Relaxed crystal structures

TbNi2H6 (P4/mmm), relaxed in r2SCAN:
{"group": "P4/mmm", "cell": {"a": 3.48, "c": 6.351}, "sites": [["Tb", "1a", 0, 0, 0], ["Ni", "2h", 0.5, 0.5, 0.2536], ["H", "1c", 0.5, 0.5, 0], ["H", "1d", 0.5, 0.5, 0.5], ["H", "4i", 0, 0.5, 0.2517]]}

TbNiAl4Ge2 (R-3m), relaxed in r2SCAN:
{"group": "R-3m", "cell": {"a": 4.072, "c": 30.819}, "sites": [["Tb", "3b", 0, 0, 0.5], ["Ni", "3a", 0, 0, 0], ["Al", "6c", 0, 0, 0.0771], ["Al", "6c", 0, 0, 0.3111], ["Ge", "6c", 0, 0, 0.2236]]}

TbMgNiH4 (P213), relaxed in r2SCAN:
{"group": "P2_13", "cell": {"a": 6.632}, "sites": [["Tb", "4a", 0.2797, 0.2797, 0.2797], ["Mg", "4a", 0.709, 0.709, 0.709], ["Ni", "4a", 0.0289, 0.0289, 0.0289], ["H", "4a", 0.8922, 0.8922, 0.8922], ["H", "12b", 0.2602, 0.9817, 0.0265]]}

TbMgNi4H4 (Pmn21), relaxed in r2SCAN:
{"group": "Pmn2_1", "cell": {"a": 4.968, "b": 5.369, "c": 7.211}, "sites": [["Tb", "2a", 0, 0.3028, 0], ["Mg", "2a", 0, 0.8194, 0.2191], ["Ni", "2a", 0, 0.4491, 0.6218], ["Ni", "2a", 0, 0.9887, 0.6004], ["Ni", "4b", 0.7556, 0.2286, 0.3764], ["H", "4b", 0.7455, 0.5083, 0.7557], ["H", "2a", 0, 0.7178, 0.5042], ["H", "2a", 0, 0.9464, 0.8257]]}

Tb3Mg5Ni4H16 (R3), relaxed in r2SCAN:
{"group": "R3", "cell": {"a": 9.314, "c": 11.488}, "sites": [["Mg", "3a", 0, 0, 0.2797], ["Tb", "9b", 0.6467, 0.8097, 0.5819], ["Mg", "3a", 0, 0, 0.7159], ["Mg", "9b", 0.3522, 0.1963, 0.4318], ["Ni", "3a", 0, 0, 0.0341], ["Ni", "9b", 0.8186, 0.1383, 0.664], ["H", "3a", 0, 0, 0.8958], ["H", "9b", 0.2956, 0.9571, 0.397], ["H", "9b", 0.842, 0.4139, 0.4209], ["H", "9b", 0.9796, 0.7318, 0.2698], ["H", "9b", 0.0078, 0.7751, 0.7539], ["H", "9b", 0.1823, 0.0885, 0.5682]]}

TbNi2Si6 (Cmcm), relaxed in r2SCAN:
{"group": "Cmcm", "cell": {"a": 3.837, "b": 37.751, "c": 3.8}, "sites": [["Tb", "4c", 0, 0.0473, 0.25], ["Ni", "4c", 0, 0.3538, 0.25], ["Ni", "4c", 0, 0.2152, 0.25], ["Si", "4c", 0, 0.4818, 0.25], ["Si", "4c", 0, 0.8914, 0.25], ["Si", "4c", 0, 0.6083, 0.25], ["Si", "4c", 0, 0.8203, 0.25], ["Si", "4c", 0, 0.6802, 0.25], ["Si", "4c", 0, 0.7499, 0.25]]}

TbCoNiSi6 (Cmcm), relaxed in r2SCAN:
{"group": "Cmcm", "cell": {"a": 3.815, "b": 37.881, "c": 3.779}, "sites": [["Tb", "4c", 0, 0.0475, 0.25], ["Co", "4c", 0, 0.3534, 0.25], ["Ni", "4c", 0, 0.2155, 0.25], ["Si", "4c", 0, 0.4818, 0.25], ["Si", "4c", 0, 0.8899, 0.25], ["Si", "4c", 0, 0.6097, 0.25], ["Si", "4c", 0, 0.8211, 0.25], ["Si", "4c", 0, 0.6793, 0.25], ["Si", "4c", 0, 0.7499, 0.25]]}

TbNiCuSi6 (Cmcm), relaxed in r2SCAN:
{"group": "Cmcm", "cell": {"a": 3.904, "b": 37.973, "c": 3.834}, "sites": [["Tb", "4c", 0, 0.0461, 0.25], ["Cu", "4c", 0, 0.3559, 0.25], ["Ni", "4c", 0, 0.2144, 0.25], ["Si", "4c", 0, 0.4818, 0.25], ["Si", "4c", 0, 0.8935, 0.25], ["Si", "4c", 0, 0.6055, 0.25], ["Si", "4c", 0, 0.8204, 0.25], ["Si", "4c", 0, 0.6806, 0.25], ["Si", "4c", 0, 0.7498, 0.25]]}

TbNi2CuSi6 (Cmcm), relaxed in r2SCAN:
{"group": "Cmcm", "cell": {"a": 3.953, "b": 37.185, "c": 3.939}, "sites": [["Tb", "4c", 0, 0.0462, 0.25], ["Cu", "4c", 0, 0.4215, 0.25], ["Ni", "4c", 0, 0.1481, 0.25], ["Ni", "4c", 0, 0.2845, 0.25], ["Si", "4c", 0, 0.4833, 0.25], ["Si", "4c", 0, 0.8874, 0.25], ["Si", "4c", 0, 0.613, 0.25], ["Si", "4c", 0, 0.8186, 0.25], ["Si", "4c", 0, 0.6814, 0.25], ["Si", "4c", 0, 0.75, 0.25]]}

Tb2Ni3Si10 (Cmmm), relaxed in r2SCAN:
{"group": "Cmmm", "cell": {"a": 3.773, "b": 32.848, "c": 3.812}, "sites": [["Tb", "4j", 0, 0.1949, 0.5], ["Ni", "4i", 0, 0.42, 0], ["Ni", "2d", 0, 0, 0.5], ["Si", "4i", 0, 0.2709, 0], ["Si", "4i", 0, 0.1242, 0], ["Si", "4j", 0, 0.3764, 0.5], ["Si", "4i", 0, 0.0402, 0], ["Si", "4j", 0, 0.4592, 0.5]]}

TbNi2CuSi6 (P4/nmm), relaxed in r2SCAN:
{"group": "P4/nmm", "origin": 2, "cell": {"a": 3.816, "c": 20.443}, "sites": [["Tb", "2c", 0.25, 0.25, 0.125], ["Cu", "2a", 0.75, 0.25, 0], ["Ni", "2c", 0.25, 0.25, 0.692], ["Ni", "2c", 0.25, 0.25, 0.4358], ["Si", "2c", 0.25, 0.25, 0.9332], ["Si", "4f", 0.75, 0.25, 0.2376], ["Si", "4f", 0.75, 0.25, 0.3702], ["Si", "2b", 0.75, 0.25, 0.5]]}

TbNi2CuSi6 (P4/nmm), relaxed in r2SCAN:
{"group": "P4/nmm", "origin": 2, "cell": {"a": 3.886, "c": 19.567}, "sites": [["Tb", "2c", 0.25, 0.25, 0.1256], ["Cu", "2a", 0.75, 0.25, 0], ["Ni", "2c", 0.25, 0.25, 0.81], ["Ni", "2c", 0.25, 0.25, 0.568], ["Si", "2c", 0.25, 0.25, 0.9284], ["Si", "4f", 0.75, 0.25, 0.2477], ["Si", "4f", 0.75, 0.25, 0.3676], ["Si", "2b", 0.75, 0.25, 0.5]]}
